Relaxed surfaces of CoPd3Ge2 (P-62m)

Miller indices refer to the conventional cell with roughly a = 6.6 Å, c = 6.8 Å. A slab's termination, or an adsorbate's site, needn't be the most stable one. Unless it was free, the lattice is the bulk crystal's, which may come from another functional.

A (0001) slab (6 Co, 12 Ge and 18 Pd atoms, net moment 0.5 μB), relaxed in r2SCAN with the first 18 atoms held:
36
Lattice="6.4524 0 0 -3.2262 5.5879 0 0 0 26.8246" pbc="T T F"
Co 1.617 0 10.741
Co -0.809 1.401 10.741
Ge 3.226 1.863 10.741
Ge 0 3.725 10.741
Co 2.417 4.187 10.741
Pd 3.863 0 12.429
Pd 1.295 2.243 12.429
Pd -1.931 3.345 12.429
Ge 0 0 12.482
Pd 1.682 0 14.342
Pd -0.841 1.457 14.342
Ge 3.226 1.863 14.342
Ge 0 3.725 14.342
Pd 2.385 4.131 14.342
Ge 0 0 16.203
Pd 3.863 0 16.256
Pd 1.295 2.243 16.256
Pd -1.931 3.345 16.256
Pd 1.69 0 7.2
Pd -0.845 1.463 7.2
Ge 3.226 1.863 7.205
Ge 0 3.725 7.205
Pd 2.381 4.125 7.2
Ge 0 0 8.992
Pd 3.859 0 9.037
Pd 1.297 2.246 9.037
Pd -1.929 3.342 9.037
Co 1.592 0 17.957
Co -0.796 1.378 17.957
Ge 3.226 1.863 17.96
Ge 0 3.725 17.96
Co 2.43 4.209 17.957
Pd 3.923 0 19.467
Pd 1.265 2.191 19.467
Pd -1.961 3.397 19.467
Ge 0 0 19.791
